Relaxed point defects in Sn3GeO8 (Immm)

Each is one defect in a periodic cell, named by the atoms that it adds and removes. Nearby atoms may have rearranged, and its site needn't be the most stable one. Unless it was free, the lattice is the bulk crystal's, which may come from another functional.

Ga in place of one Sn atom (GaGe8O64Sn23, charge +1), loosely relaxed in r2SCAN:
96
Lattice="6.2385 6.609 -6.627 6.2385 6.609 6.627 6.2385 -6.609 -6.627" pbc="T T T"
Sn 10.889 -0.02 -9.926
O 9.347 1.295 -9.904
O 12.449 1.386 -9.944
Ge 12.28 3.312 -9.761
O 13.916 3.304 -8.909
O 10.896 3.315 -8.612
O 10.743 -0.095 -7.824
O 7.94 -0.04 -7.838
Ga 7.717 -3.497 -6.879
O 6.319 -2.076 -6.658
O 12.456 1.991 -6.726
Sn 14.036 3.273 -6.66
O 12.495 4.58 -6.71
O 15.589 4.613 -6.675
Sn 6.245 -0.072 -6.632
Ge 9.33 0.142 -6.563
O 9.344 2.008 -6.609
Sn 7.761 3.323 -6.603
Sn 10.908 3.332 -6.554
O 9.34 4.655 -6.59
Sn 6.234 6.603 -6.599
Sn 12.484 6.582 -6.626
Ge 15.596 6.612 -6.614
O 6.281 -4.617 -6.501
O 9.281 -2.064 -6.331
O 10.795 0.05 -5.358
O 7.901 6.597 -5.373
O 10.813 6.625 -5.397
O 14.143 6.583 -5.374
O 17.033 6.583 -5.363
O 7.896 0.061 -5.35
O 8.442 -2.71 -5.219
O 4.785 3.28 -4.559
O 13.911 3.295 -4.595
O 4.776 -3.299 -4.507
O 7.678 3.312 -4.536
O 11.021 3.309 -4.533
O 9.325 7.964 -3.378
O 6.243 -1.389 -3.349
Sn 4.667 -0.011 -3.327
Sn 7.807 0.007 -3.29
Sn 10.922 0.044 -3.275
O 6.228 1.328 -3.281
O 9.35 1.327 -3.301
O 12.49 1.353 -3.314
Ge 6.227 3.302 -3.302
Sn 9.348 3.325 -3.279
Ge 12.479 3.313 -3.309
O 6.223 5.282 -3.299
O 9.357 5.326 -3.31
O 12.461 5.265 -3.318
O 15.583 5.283 -3.321
Sn 7.79 6.619 -3.315
Sn 10.904 6.637 -3.324
Sn 14.034 6.584 -3.297
O 12.491 7.943 -3.288
Ge 12.492 9.91 -3.305
Sn 15.532 9.905 -3.318
O 9.387 -1.27 -3.219
O 4.752 3.323 -2.065
O 7.675 3.321 -2.058
O 11.031 3.281 -2.057
O 13.937 3.308 -2.106
O 11.036 9.901 -2.08
O 13.914 9.928 -2.053
O 4.581 -0.046 -1.258
O 7.884 6.59 -1.253
O 10.804 6.6 -1.257
O 1.638 -0.038 -1.25
O 7.909 -0.002 -1.234
O 10.819 0.037 -1.215
O 3.063 1.928 -0.12
Ge 3.105 0.002 -0.022
O 6.269 1.964 -0.03
O 9.373 1.971 0.036
Sn 4.674 3.175 -0.007
Sn 7.797 3.306 0.001
Sn 10.967 3.304 0.019
O 6.189 4.568 0.009
O 9.369 4.637 0.007
Sn 6.218 6.574 0.009
Ge 9.352 6.58 -0.013
O 9.342 8.548 -0.045
O 12.481 8.571 -0.013
Sn 10.921 9.873 -0.008
O 12.443 11.21 0.011
O 7.892 6.6 1.232
O 10.812 6.589 1.233
O 4.856 3.253 2.049
O 7.678 3.293 2.064
Sn 3.211 3.355 3.249
O 6.22 5.267 3.297
O 9.35 5.292 3.297
Sn 7.793 6.594 3.309
O 9.35 7.896 3.301
Sn 9.345 9.892 3.275

Ga in place of one Sn atom (GaGe21O168Sn62, charge -1), relaxed in r2SCAN:
252
Lattice="-6.2385 0 -13.2539 0 13.218 6.627 15.5963 -3.3045 -3.3135" pbc="T T T"
O 7.904 0.001 -14.499
Sn -0.004 0.011 -13.255
Ge 3.12 0.004 -13.256
Sn 6.246 0.002 -13.257
Ge 9.378 0.001 -13.288
Ge -3.127 0.057 -13.254
O 3.107 1.964 -13.252
O 6.238 -2 -13.25
O 9.357 -1.97 -13.249
O 6.231 2.003 -13.245
O 9.354 1.971 -13.248
O -4.57 -0.026 -12.004
O -1.665 0.012 -12.007
O 1.666 0.004 -12.01
O 4.574 0.003 -12.01
O 7.913 0.002 -12.017
O -4.795 3.305 -11.216
O -1.452 3.304 -11.183
O 1.448 3.305 -11.178
O 4.78 3.308 -11.18
O 7.688 3.312 -11.182
Sn 7.806 0.005 -9.953
Sn 10.916 0.004 -9.954
Sn -3.143 3.305 -9.988
O 3.122 -1.305 -9.945
O 6.242 -1.342 -9.944
O 9.359 -1.304 -9.94
Sn -4.673 0 -9.947
Sn -1.564 0.002 -9.941
Sn 1.564 -0.002 -9.941
Sn 4.677 0.001 -9.943
O -3.119 1.3 -9.929
O 0.002 1.341 -9.934
O 3.12 1.304 -9.939
O 6.239 1.346 -9.94
O 9.359 1.313 -9.938
Ge -0.011 3.304 -9.932
Sn 3.114 3.305 -9.932
Ge 6.236 3.31 -9.937
Sn 9.358 3.318 -9.943
O -3.12 5.31 -9.93
O 0 5.268 -9.934
O 3.119 5.307 -9.938
O 6.241 5.273 -9.937
O 9.362 5.321 -9.939
Sn -4.676 6.611 -9.945
Sn -1.565 6.608 -9.939
Sn 1.563 6.61 -9.939
Sn 4.676 6.611 -9.939
Sn 7.806 6.625 -9.94
O 3.12 7.916 -9.941
O 9.352 7.938 -9.938
O 6.236 7.959 -9.939
O -4.784 3.305 -8.701
O -1.47 3.304 -8.702
O 1.45 3.305 -8.688
O 4.784 3.307 -8.688
O 7.692 3.31 -8.694
O 11.021 3.312 -8.694
O -1.448 9.918 -8.697
O 1.457 9.917 -8.697
O 4.788 9.92 -8.696
O 7.694 9.917 -8.696
O -1.663 -0.01 -7.87
O 1.668 -0.008 -7.873
O 4.574 -0.006 -7.874
O 7.906 -0.002 -7.878
O 10.813 -0.001 -7.879
O -4.573 6.616 -7.871
O -1.666 6.616 -7.869
O 1.665 6.613 -7.871
O 4.571 6.61 -7.871
O 7.903 6.608 -7.869
O 10.809 6.61 -7.869
O 9.358 -1.965 -6.63
O 12.477 -2.004 -6.634
Sn 0.003 -0.014 -6.626
Ge 3.119 -0.01 -6.627
Sn 6.241 -0.007 -6.631
Ge 9.363 -0.002 -6.633
Sn 12.486 -0.001 -6.637
O -3.121 1.958 -6.621
O -0.001 1.992 -6.633
O 3.118 1.955 -6.633
O 6.238 1.996 -6.626
O 9.357 1.96 -6.629
O 12.476 2.001 -6.633
Sn -1.556 3.302 -6.632
Sn 1.553 3.3 -6.613
Sn 4.679 3.3 -6.61
Sn 7.792 3.302 -6.626
Sn 10.921 3.304 -6.627
O 0 4.61 -6.631
O 3.117 4.647 -6.631
O 6.236 4.607 -6.622
O 9.356 4.647 -6.623
O -3.118 4.653 -6.62
Ge -3.121 6.618 -6.626
Sn -0.002 6.613 -6.624
Ge 3.117 6.608 -6.625
Sn 6.237 6.608 -6.625
Ge 9.357 6.611 -6.624
O -3.124 8.583 -6.626
O -0.002 8.616 -6.629
O 3.119 8.573 -6.63
O 6.238 8.608 -6.628
O 9.356 8.566 -6.617
Sn -4.681 9.945 -6.627
Sn -1.559 9.926 -6.628
Sn 1.554 9.918 -6.627
Sn 4.684 9.916 -6.627
Sn 7.794 9.913 -6.631
O 0.002 11.226 -6.628
O -3.11 11.272 -6.626
O 3.12 11.259 -6.628
O -1.666 -0.01 -5.383
O 1.668 -0.009 -5.383
O 4.576 -0.007 -5.386
O 7.909 -0.004 -5.387
O 10.817 -0.002 -5.389
O -1.669 6.617 -5.381
O 1.665 6.615 -5.382
O 4.572 6.611 -5.383
O 7.903 6.605 -5.38
O 10.811 6.604 -5.38
O -1.442 3.303 -4.559
O 1.457 3.303 -4.553
O 7.69 3.301 -4.558
O 11.022 3.297 -4.557
O -1.453 9.916 -4.558
O 1.455 9.917 -4.56
O 4.786 9.915 -4.56
O 7.692 9.91 -4.559
O 11.026 9.906 -4.558
O 4.77 3.302 -4.546
O 6.247 -1.343 -3.317
O 9.371 -1.303 -3.316
O 12.5 -1.338 -3.315
Sn 1.567 -0.003 -3.309
Sn 4.679 0 -3.314
Sn 7.814 -0.001 -3.316
Sn 10.938 0 -3.318
Sn 14.11 -0.001 -3.317
O 0.001 1.332 -3.32
O 3.123 1.298 -3.326
O 6.246 1.34 -3.319
O 9.37 1.301 -3.317
O 12.5 1.336 -3.314
Ge 0.019 3.303 -3.283
Sn 3.095 3.302 -3.262
Ge 6.229 3.302 -3.313
Sn 9.355 3.3 -3.31
Ge 12.481 3.29 -3.312
O -0.001 5.274 -3.319
O 3.119 5.307 -3.326
O 6.239 5.264 -3.317
O 9.358 5.301 -3.313
O 12.474 5.257 -3.312
Sn -1.564 6.61 -3.31
Sn 1.564 6.608 -3.307
Sn 4.674 6.604 -3.311
Sn 7.802 6.606 -3.312
Sn 10.915 6.604 -3.313
O -3.121 7.914 -3.31
O 3.123 7.914 -3.322
O 6.239 7.95 -3.313
O 9.358 7.91 -3.31
O 12.48 7.943 -3.311
O 0 7.955 -3.321
Sn -3.119 9.914 -3.314
Ge 0 9.911 -3.314
Sn 3.121 9.913 -3.313
Ge 6.24 9.912 -3.316
Sn 9.359 9.913 -3.318
O -3.116 11.911 -3.305
O 0.001 11.873 -3.314
O -1.455 3.303 -2.075
O 4.786 3.303 -2.066
O 7.687 3.302 -2.068
O 11.022 3.298 -2.066
O 13.929 3.3 -2.066
O -1.452 9.91 -2.069
O 1.454 9.911 -2.071
O 4.789 9.914 -2.071
O 7.694 9.911 -2.071
O 11.023 9.906 -2.07
O 1.443 3.304 -2.037
O 1.67 -0.026 -1.251
O 4.574 0.012 -1.248
O 7.906 0.003 -1.247
O 10.814 0.003 -1.246
O -1.667 6.604 -1.245
O 1.667 6.631 -1.25
O 4.571 6.594 -1.246
O 7.901 6.604 -1.244
O 10.807 6.604 -1.243
O 14.14 6.603 -1.244
Sn 0.013 0.044 -0.002
O 0.065 2.025 -0.001
O 3.056 1.981 0.001
O 6.211 2.007 0.001
Ga 1.541 3.305 0.002
Sn 4.614 3.303 0.003
Sn 7.766 3.304 0.004
Sn 10.91 3.303 0.003
Sn 14.028 3.306 -0.001
O 0.064 4.584 -0.001
O 3.056 4.626 0.005
O 6.211 4.601 0.002
O 9.345 4.644 0.002
O 12.468 4.608 0.003
Sn 0.009 6.564 0.001
Ge 3.109 6.55 0.001
Sn 6.231 6.597 0.002
Ge 9.353 6.604 0.001
Sn 12.475 6.607 0.001
O -0.005 8.583 -0.002
O 3.128 8.555 -0.002
O 6.241 8.6 -0.002
O 9.358 8.567 0.001
O 12.475 8.606 0.001
Sn -1.552 9.896 0
Sn 1.557 9.881 0.001
Sn 4.68 9.9 0
Sn 7.793 9.908 -0.002
Sn 10.922 9.912 -0.003
Sn 14.034 9.91 0.001
O 0.005 11.2 0
O 3.116 11.244 -0.003
O 6.237 11.21 -0.003
Ge -3.117 13.213 -0.001
O 4.571 6.599 1.248
O 7.902 6.606 1.247
O 10.808 6.606 1.246
O 14.14 6.612 1.245
O 1.666 6.636 1.251
O 1.454 9.906 2.07
O 4.79 9.911 2.068
O 7.695 9.913 2.067
O 11.026 9.917 2.067
O 13.932 9.915 2.067
O 3.122 7.916 3.322
O -0.005 7.956 3.323
O 6.24 7.953 3.314
Ge 0 9.913 3.314
Sn 3.121 9.913 3.314
Ge 6.241 9.915 3.313
Sn 9.363 9.917 3.312
Ge 12.486 9.927 3.312
O 0 11.868 3.305
O 3.126 11.911 3.304
O 1.454 9.919 4.558

Sb in place of one Sn atom (Ge8O64SbSn23, charge +1), loosely relaxed in r2SCAN:
96
Lattice="6.2385 6.609 -6.627 6.2385 6.609 6.627 6.2385 -6.609 -6.627" pbc="T T T"
O 12.483 1.349 -9.957
O 9.357 -1.309 -9.941
Sn 10.915 -0.003 -9.943
O 9.362 1.302 -9.942
Ge 12.465 3.302 -9.94
O 11.021 3.301 -8.701
O 13.931 3.302 -8.73
O 7.907 -0.004 -7.874
O 10.8 -0.019 -7.869
O 6.296 -4.581 -6.629
Sb 7.793 -3.307 -6.631
O 6.294 -2.034 -6.632
O 9.301 -2.005 -6.632
Sn 6.245 0.003 -6.63
Ge 9.351 0.033 -6.63
O 9.36 1.964 -6.628
O 12.483 1.998 -6.63
Sn 7.789 3.3 -6.63
Sn 10.927 3.302 -6.63
Sn 14.039 3.302 -6.63
O 9.358 4.638 -6.63
O 12.483 4.604 -6.631
O 15.599 4.646 -6.629
Sn 6.243 6.603 -6.631
Ge 9.352 6.568 -6.63
O 7.906 -0.007 -5.386
O 10.8 -0.021 -5.391
O 7.906 6.608 -5.387
O 10.8 6.624 -5.391
O 14.145 6.606 -5.387
O 17.06 6.626 -5.389
O 4.792 -3.307 -4.571
O 7.712 -3.306 -4.625
O 4.793 3.302 -4.56
O 7.692 3.302 -4.562
O 11.021 3.302 -4.559
O 13.93 3.302 -4.531
O 6.244 -1.355 -3.328
O 3.124 -1.307 -3.314
O 9.358 -1.309 -3.317
Sn 4.678 -0.003 -3.317
Sn 7.805 -0.001 -3.312
Sn 10.917 -0.003 -3.317
O 6.239 1.338 -3.313
O 9.363 1.302 -3.319
O 12.482 1.349 -3.306
Sn 3.136 3.303 -3.318
Ge 6.244 3.302 -3.315
Sn 9.354 3.302 -3.315
Ge 12.466 3.302 -3.319
O 6.239 5.266 -3.314
O 9.363 5.302 -3.318
O 12.483 5.254 -3.303
Sn 7.806 6.603 -3.311
Sn 10.917 6.605 -3.316
Sn 14.044 6.608 -3.321
O 9.358 7.913 -3.319
O 12.478 7.947 -3.32
O 4.785 3.301 -2.064
O 7.692 3.302 -2.07
O 11.031 3.301 -2.063
O 11.032 9.91 -2.073
O 13.931 9.911 -2.071
O 13.95 3.3 -2.009
O 1.667 0 -1.246
O 4.561 0.016 -1.242
O 7.907 -0.003 -1.246
O 10.82 0.017 -1.244
O 7.906 6.605 -1.246
O 10.821 6.587 -1.243
Sn 6.239 -0.002 -0.003
Ge 9.359 0.001 -0.003
O 3.064 1.997 -0.002
O 6.236 1.995 -0.004
O 9.36 1.96 -0.003
Sn 4.696 3.303 -0.004
Sn 7.792 3.302 -0.004
Sn 10.913 3.3 -0.004
O 6.237 4.608 -0.003
O 9.362 4.643 -0.002
Sn 6.239 6.603 -0.002
Ge 9.359 6.603 -0.003
O 9.36 8.567 -0.003
O 12.476 8.607 -0.003
Sn 10.922 9.91 -0.004
O 12.477 11.215 -0.004
O 7.907 6.606 1.24
O 10.822 6.587 1.237
O 4.784 3.301 2.057
O 7.692 3.301 2.064
Sn 3.137 3.303 3.313
Ge 6.244 3.302 3.309
Sn 9.354 3.302 3.309
O 6.24 5.265 3.308
Sn 7.805 6.604 3.305
O 9.358 7.913 3.311

Co in place of one Ge atom (CoGe7O64Sn24, charge -1), relaxed in r2SCAN:
96
Lattice="6.2385 6.609 -6.627 6.2385 6.609 6.627 6.2385 -6.609 -6.627" pbc="T T T"
Sn 9.357 -3.304 -9.941
O 9.368 -1.301 -9.942
Sn 10.92 0.027 -9.941
O 12.475 1.343 -9.937
O 10.995 3.31 -8.685
O 13.956 3.311 -8.685
O 7.901 0 -7.873
O 10.807 0.001 -7.868
Sn 10.919 3.306 -6.654
Sn 14.032 3.306 -6.654
Sn 6.237 -6.604 -6.624
Sn 7.793 -3.304 -6.601
O 9.362 -1.957 -6.636
Sn 6.237 -0.003 -6.624
Ge 9.356 0.001 -6.627
Sn 12.476 0.005 -6.631
O 9.351 1.959 -6.619
O 12.476 2.001 -6.606
Sn 7.794 3.305 -6.631
O 6.237 4.611 -6.626
O 12.475 4.611 -6.6
O 9.35 4.652 -6.615
O 15.601 4.652 -6.615
O 7.906 0.002 -5.387
O 10.812 0.003 -5.382
O 7.906 6.613 -5.387
O 10.811 6.613 -5.382
O 14.14 6.612 -5.382
O 17.046 6.614 -5.387
O 4.756 -3.305 -4.57
O 7.717 -3.306 -4.57
O 4.787 3.304 -4.56
O 7.687 3.304 -4.56
O 11.019 3.304 -4.563
O 13.933 3.304 -4.562
Sn 3.142 -3.303 -3.314
Co 6.237 -3.302 -3.314
Sn 9.332 -3.303 -3.314
O 6.237 -1.34 -3.318
O 9.369 -1.297 -3.317
Sn 4.682 -0.025 -3.314
Sn 7.793 -0.025 -3.314
Sn 10.908 0.009 -3.314
O 3.13 1.303 -3.312
O 6.237 1.34 -3.313
O 9.344 1.304 -3.312
O 12.476 1.347 -3.313
Ge 6.237 3.306 -3.314
Sn 9.356 3.306 -3.314
Ge 12.476 3.305 -3.314
O 6.237 5.27 -3.315
O 9.344 5.308 -3.316
O 12.476 5.263 -3.315
Sn 7.792 6.636 -3.314
Sn 10.909 6.603 -3.314
Sn 14.042 6.603 -3.314
O 9.369 7.909 -3.311
O 12.476 7.947 -3.313
O 15.582 7.909 -3.312
O 4.787 3.307 -2.068
O 7.687 3.307 -2.068
O 11.019 3.307 -2.065
O 13.933 3.307 -2.065
O 11.023 9.916 -2.071
O 13.929 9.916 -2.071
O 1.663 -0.001 -1.246
O 4.569 -0.002 -1.241
O 7.905 -0.002 -1.241
O 10.811 -0.001 -1.246
O 7.905 6.61 -1.241
O 10.811 6.609 -1.246
Ge 3.118 0.001 0
Sn 6.237 -0.002 -0.003
Ge 9.356 0.001 0
O 3.123 1.959 -0.013
O 6.237 2 -0.002
O 9.35 1.959 -0.012
O 12.476 2.001 -0.026
Sn 4.68 3.306 0.003
Sn 7.794 3.306 0.003
Sn 10.919 3.305 0.026
O 6.237 4.611 0.001
O 12.476 4.61 -0.023
O 9.351 4.652 -0.01
Ge 9.356 6.61 -0.001
O 9.362 8.568 0.008
O 12.475 8.609 -0.002
Sn 10.918 9.915 -0.004
O 7.901 6.611 1.245
O 10.807 6.61 1.24
O 4.783 3.304 2.07
O 7.69 3.305 2.07
Ge 6.237 3.306 3.313
O 6.237 5.274 3.312
O 9.344 5.312 3.311
Sn 7.805 6.618 3.313

Co in place of one Ge atom (CoGe7O64Sn24, charge +1, atomic moments summing to 1.9 μB), loosely relaxed in r2SCAN:
96
Lattice="6.2385 6.609 -6.627 6.2385 6.609 6.627 6.2385 -6.609 -6.627" pbc="T T T"
Sn 10.9 -0.005 -9.941
O 9.362 1.314 -9.939
O 12.475 1.366 -9.939
O 11.066 3.307 -8.727
O 13.884 3.308 -8.727
O 7.907 -0.005 -7.872
O 10.811 -0.005 -7.872
Sn 7.788 -3.303 -6.652
O 9.364 1.968 -6.653
O 6.237 -4.606 -6.612
O 6.237 -2 -6.609
O 9.349 -1.965 -6.602
Ge 9.356 0.001 -6.627
O 12.476 2.003 -6.645
Sn 7.791 3.306 -6.628
Sn 10.924 3.306 -6.603
Sn 14.028 3.306 -6.603
O 9.364 4.644 -6.65
O 12.476 4.609 -6.642
O 15.588 4.644 -6.65
O 7.902 0.008 -5.383
O 10.806 0.007 -5.383
O 7.902 6.607 -5.383
O 10.806 6.608 -5.383
O 14.146 6.607 -5.383
O 17.05 6.607 -5.383
O 4.787 3.304 -4.556
O 7.687 3.304 -4.556
O 11.022 3.304 -4.554
O 13.929 3.304 -4.554
O 4.827 -3.305 -4.528
O 7.645 -3.304 -4.528
Co 6.236 -3.303 -3.314
O 6.237 -1.364 -3.315
O 3.124 -1.311 -3.315
O 9.35 -1.31 -3.316
Sn 4.662 0.007 -3.314
Sn 7.812 0.007 -3.314
Sn 10.917 0.004 -3.314
O 6.237 1.321 -3.313
O 9.362 1.306 -3.312
O 12.476 1.348 -3.313
Sn 3.119 3.306 -3.313
Ge 6.237 3.306 -3.314
Sn 9.355 3.306 -3.314
Ge 12.476 3.305 -3.314
O 6.237 5.29 -3.315
O 9.361 5.305 -3.315
O 12.475 5.262 -3.315
O 15.589 5.305 -3.316
Sn 7.812 6.605 -3.314
Sn 10.916 6.607 -3.314
Sn 14.034 6.607 -3.314
O 9.351 7.923 -3.313
O 12.475 7.954 -3.313
O 4.788 3.307 -2.072
O 7.687 3.307 -2.072
O 11.022 3.307 -2.074
O 13.93 3.307 -2.073
O 11.026 9.916 -2.067
O 13.926 9.916 -2.066
O 1.668 0.004 -1.245
O 4.572 0.005 -1.245
O 7.902 0.005 -1.245
O 10.805 0.004 -1.245
O 7.902 6.605 -1.245
O 10.806 6.605 -1.245
Ge 3.118 0.001 0
Sn 6.237 0.006 0.006
Ge 9.356 0.001 0
O 3.11 1.968 0.022
O 6.237 2.003 0
O 9.364 1.967 0.022
Sn 4.683 3.306 -0.001
Sn 7.791 3.306 -0.001
Sn 10.923 3.306 -0.025
O 6.237 4.609 0.003
O 9.364 4.644 0.023
Sn 6.237 6.606 0.006
Ge 9.356 6.61 -0.001
Sn 12.476 6.615 -0.007
O 9.349 8.577 -0.025
O 12.475 8.611 -0.004
Sn 10.922 9.915 -0.001
O 12.475 11.219 -0.001
O 7.907 6.615 1.244
O 10.811 6.616 1.244
O 4.787 3.304 2.066
O 7.687 3.305 2.065
Sn 3.142 3.307 3.313
Ge 6.238 3.306 3.313
Sn 9.331 3.307 3.313
O 6.237 5.266 3.312
Sn 7.796 6.612 3.313
O 9.351 7.915 3.314
Sn 6.237 6.606 6.62

Co in place of one Ge atom (CoGe7O64Sn24, charge -3, atomic moments summing to 2.1 μB), loosely relaxed in r2SCAN:
96
Lattice="6.2385 6.609 -6.627 6.2385 6.609 6.627 6.2385 -6.609 -6.627" pbc="T T T"
O 9.363 -1.305 -9.943
Sn 10.92 0.012 -9.941
O 12.476 1.266 -9.94
O 10.881 3.308 -8.627
O 14.072 3.308 -8.628
O 7.893 0.005 -7.876
O 10.807 0.012 -7.869
O 9.376 -1.943 -6.68
Sn 6.237 -6.598 -6.618
Sn 7.807 -3.304 -6.61
Sn 6.237 -0.009 -6.618
Ge 9.356 0.001 -6.627
Sn 12.476 0.012 -6.637
O 9.337 1.945 -6.575
O 6.236 1.995 -6.619
O 12.476 2.005 -6.598
Sn 7.792 3.306 -6.627
Sn 10.905 3.306 -6.645
Sn 14.046 3.306 -6.646
O 6.236 4.616 -6.616
O 12.476 4.606 -6.594
O 9.337 4.666 -6.573
O 15.614 4.667 -6.571
O 7.906 -0.009 -5.386
O 10.82 -0.003 -5.379
O 7.905 6.623 -5.386
O 10.82 6.618 -5.379
O 14.132 6.619 -5.379
O 17.046 6.625 -5.386
O 4.641 -3.305 -4.627
O 7.832 -3.305 -4.628
O 4.779 3.304 -4.564
O 7.696 3.305 -4.564
O 11.015 3.304 -4.562
O 13.935 3.305 -4.562
Sn 3.129 -3.303 -3.314
Co 6.237 -3.303 -3.314
Sn 9.345 -3.303 -3.314
O 6.237 -1.263 -3.316
O 9.377 -1.286 -3.317
Sn 4.681 -0.009 -3.314
Sn 7.793 -0.009 -3.314
Sn 10.913 0.006 -3.314
O 3.123 1.308 -3.313
O 9.35 1.307 -3.312
O 6.237 1.383 -3.313
O 12.475 1.353 -3.313
Sn 3.12 3.306 -3.315
Ge 6.237 3.306 -3.314
Sn 9.354 3.306 -3.313
Ge 12.476 3.306 -3.314
O 6.237 5.228 -3.315
O 9.35 5.304 -3.315
O 12.475 5.258 -3.315
Sn 7.793 6.621 -3.314
Sn 10.913 6.606 -3.314
Sn 14.038 6.605 -3.314
O 9.377 7.898 -3.314
O 15.575 7.898 -3.31
O 12.476 7.953 -3.313
O 4.778 3.307 -2.064
O 7.696 3.307 -2.063
O 11.017 3.307 -2.066
O 13.936 3.308 -2.066
O 11.032 9.916 -2.064
O 13.92 9.916 -2.064
O 1.655 -0.006 -1.249
O 4.568 -0.011 -1.242
O 7.905 -0.013 -1.242
O 10.819 -0.007 -1.249
O 7.905 6.621 -1.242
O 10.819 6.617 -1.249
O 3.138 1.945 -0.055
O 9.337 1.945 -0.057
O 9.337 4.667 -0.055
Ge 3.118 0.001 0
Sn 6.237 -0.009 -0.01
Ge 9.356 0.001 0
O 6.238 1.995 -0.012
O 12.475 2.005 -0.034
Sn 4.683 3.306 0
Sn 7.794 3.306 0.001
Sn 10.905 3.306 0.019
O 6.238 4.616 -0.009
O 12.475 4.607 -0.03
Ge 9.356 6.61 0
Sn 10.918 9.915 -0.001
O 9.375 8.554 0.054
O 7.894 6.604 1.248
O 10.807 6.6 1.242
O 4.793 3.304 2.063
O 7.681 3.304 2.063
Ge 6.237 3.306 3.313
O 6.237 5.267 3.312
O 9.336 5.323 3.313
Sn 7.799 6.615 3.313

Co in place of one Ge atom (CoGe7O64Sn24, atomic moments summing to 1 μB), relaxed in r2SCAN:
96
Lattice="6.2385 6.609 -6.627 6.2385 6.609 6.627 6.2385 -6.609 -6.627" pbc="T T T"
Sn 9.357 -3.303 -9.941
O 9.362 -1.301 -9.943
Sn 10.909 0.019 -9.941
O 12.475 1.381 -9.939
O 11.023 3.308 -8.707
O 13.926 3.308 -8.709
O 7.904 -0.002 -7.871
O 10.81 0.001 -7.872
Sn 7.79 -3.303 -6.618
O 9.357 -1.961 -6.621
Ge 9.356 0.001 -6.627
Sn 12.476 0.001 -6.626
O 9.356 1.963 -6.633
O 12.476 2 -6.625
Sn 7.791 3.306 -6.629
Sn 10.923 3.306 -6.636
Sn 14.028 3.306 -6.635
O 6.237 4.611 -6.626
O 9.356 4.648 -6.63
O 12.476 4.611 -6.621
O 15.595 4.648 -6.631
O 7.903 0.001 -5.383
O 10.809 0.005 -5.384
O 7.903 6.614 -5.383
O 10.809 6.61 -5.383
O 14.143 6.61 -5.384
O 17.049 6.614 -5.383
O 4.789 3.304 -4.557
O 7.684 3.305 -4.557
O 11.02 3.304 -4.561
O 13.931 3.304 -4.561
O 4.787 -3.305 -4.545
O 7.689 -3.305 -4.548
Sn 3.121 -3.303 -3.312
Co 6.237 -3.303 -3.314
Sn 9.353 -3.303 -3.316
O 6.237 -1.378 -3.316
O 9.365 -1.302 -3.315
Sn 4.671 -0.016 -3.313
Sn 7.803 -0.016 -3.314
Sn 10.914 0.007 -3.314
O 3.123 1.304 -3.312
O 6.237 1.319 -3.313
O 9.351 1.304 -3.312
O 12.476 1.348 -3.313
Ge 6.237 3.306 -3.314
Sn 9.356 3.306 -3.314
Ge 12.476 3.305 -3.314
O 6.237 5.293 -3.315
O 9.351 5.308 -3.316
O 12.475 5.263 -3.315
Sn 7.803 6.628 -3.314
Sn 10.914 6.604 -3.314
Sn 14.037 6.604 -3.314
O 9.365 7.914 -3.312
O 12.476 7.95 -3.313
O 15.586 7.914 -3.313
O 4.79 3.307 -2.071
O 7.685 3.307 -2.071
O 11.02 3.307 -2.067
O 13.931 3.307 -2.067
O 11.023 9.916 -2.07
O 13.928 9.916 -2.069
O 1.666 0.001 -1.245
O 4.571 -0.002 -1.245
O 7.902 -0.002 -1.245
O 10.808 0.002 -1.244
O 7.902 6.611 -1.245
O 10.808 6.608 -1.244
Ge 3.118 0.001 0
Sn 6.237 0.001 0.001
Ge 9.356 0.001 0
Sn 12.476 0.001 -0.002
O 3.118 1.963 0.002
O 6.237 2 -0.002
O 9.356 1.964 0.003
O 12.476 2 -0.006
Sn 4.683 3.306 0.001
Sn 7.791 3.306 0.002
Sn 10.923 3.306 0.007
O 6.237 4.611 0.001
O 9.356 4.647 0.005
O 12.476 4.611 -0.003
Ge 9.356 6.61 -0.001
Sn 12.476 6.61 -0.002
O 9.356 8.573 -0.006
O 12.475 8.609 -0.002
Sn 10.921 9.915 -0.003
O 7.905 6.613 1.243
O 10.81 6.609 1.244
O 4.785 3.304 2.068
O 7.69 3.305 2.069
Ge 6.237 3.306 3.313
O 6.237 5.27 3.312
O 9.348 5.307 3.311
Sn 7.799 6.616 3.313
